Relaxed structures: Fd-3m Si(100) on Pna21 ZnGeN2(010)

2 cells of Si(100) on 1 of ZnGeN2(010), with [010] along [001]; the film is strained by +0.1% and −4.6% in the plane and +2.1% along its normal. The learned potential PET-MAD placed the film on the substrate, for up to three pairs of terminations. DFT then relaxed up to 6 Å on each side of the interface, with the rest of the substrate held and the rest of the film rigid, and the same atoms of each slab alone.

The strained slab of Fd-3m Si(100) alone (H4Si34), relaxed in r2SCAN+rVV10:
38
Lattice="5.1819 0 0 0 5.4392 0 0 0 38.4" pbc="T T F"
Si 2.783 3.363 7.417
Si 1.257 4.978 8.137
Si 1.886 1.669 8.832
Si 4.376 4.229 8.932
Si 3.129 0.226 10.283
Si 0.443 2.795 10.304
Si 1.773 4.242 11.63
Si 4.36 1.524 11.754
Si 0.484 0.171 13.076
Si 3.075 2.89 13.076
Si 1.779 1.53 14.461
Si 4.37 4.25 14.461
Si 3.075 0.171 15.847
Si 0.484 2.89 15.847
Si 4.37 1.53 17.232
Si 1.779 4.25 17.232
Si 0.484 0.171 18.618
Si 3.075 2.89 18.618
Si 1.779 1.53 20.003
Si 4.37 4.25 20.003
Si 3.075 0.171 21.389
Si 0.484 2.89 21.389
Si 4.37 1.53 22.775
Si 1.779 4.25 22.775
Si 0.484 0.171 24.16
Si 3.075 2.89 24.16
Si 1.781 1.529 25.541
Si 4.372 4.249 25.541
Si 3.096 0.186 26.923
Si 0.505 2.906 26.923
Si 4.394 1.548 28.302
Si 1.803 4.267 28.302
Si 2.86 2.68 29.621
Si 0.269 5.399 29.621
H 1.786 1.676 29.828
H 4.377 4.396 29.828
H 0.68 0.305 31.004
H 3.271 3.024 31.004

The interface (Ge12H4N24Si34Zn12), relaxed in r2SCAN+rVV10:
86
Lattice="5.1819 0 0 0 5.4392 0 0 0 56" pbc="T T F"
N 3.163 2.27 6.629
N 0.75 0.405 6.911
Zn 5.032 2.155 6.935
Ge 2.498 0.713 7.075
Zn 2.579 3.211 8.324
N 3.332 5.062 8.282
Ge 0.012 5.018 8.38
N 0.553 3.254 8.485
N 0.553 0.531 9.904
Zn 2.589 0.462 10.043
Ge 5.174 2.307 10.003
N 3.313 2.367 10.082
N 0.731 3.08 11.508
Ge 2.591 3.138 11.603
Zn 0.004 4.986 11.596
N 3.152 4.909 11.7
N 3.152 2.189 13.108
Ge 2.591 0.418 13.205
Zn 0.004 2.267 13.212
N 0.731 0.36 13.3
N 3.322 5.079 14.718
Zn 2.595 3.172 14.806
Ge 0 5.021 14.813
N 0.561 3.25 14.909
N 0.561 0.53 16.318
Zn 2.595 0.453 16.422
Ge 0 2.301 16.415
N 3.322 2.36 16.51
N 0.731 3.08 17.928
Ge 2.591 3.138 18.023
Zn 0.004 4.986 18.015
N 3.152 4.909 18.119
N 3.152 2.189 19.528
Ge 2.595 0.42 19.618
Zn 0.002 2.259 19.627
N 0.735 0.356 19.711
N 3.323 5.08 21.124
Zn 2.595 3.179 21.25
Ge 5.174 4.999 21.197
N 0.564 3.236 21.349
N 0.578 0.507 22.703
Zn 2.605 0.489 22.837
Ge 5.14 2.258 22.816
N 3.303 2.381 22.928
Zn 0.007 4.83 24.211
N 0.699 2.954 24.421
N 3.164 4.955 24.474
Ge 2.736 3.057 24.662
Si 3.564 0.273 26.018
Si 0.072 2.163 25.96
Si 1.857 1.285 27.259
Si 4.455 3.932 27.329
Si 3.128 2.612 28.706
Si 0.653 5.267 28.671
Si 4.477 1.21 30.034
Si 1.883 3.946 30.119
Si 0.593 2.575 31.458
Si 3.184 5.295 31.458
Si 1.888 1.215 32.844
Si 4.479 3.935 32.844
Si 3.184 2.575 34.229
Si 0.593 5.295 34.229
Si 4.479 1.215 35.615
Si 1.888 3.935 35.615
Si 0.593 2.575 37.001
Si 3.184 5.295 37.001
Si 1.888 1.215 38.386
Si 4.479 3.935 38.386
Si 3.184 2.575 39.772
Si 0.593 5.295 39.772
Si 4.479 1.215 41.157
Si 1.888 3.935 41.157
Si 0.593 2.575 42.543
Si 3.184 5.295 42.543
Si 1.89 1.216 43.923
Si 4.481 3.936 43.923
Si 3.205 2.559 45.305
Si 0.614 5.279 45.305
Si 4.503 1.198 46.685
Si 1.912 3.917 46.685
Si 2.969 0.066 48.004
Si 0.378 2.785 48.004
H 1.896 1.07 48.211
H 4.487 3.789 48.211
H 0.789 2.441 49.387
H 3.38 5.16 49.387
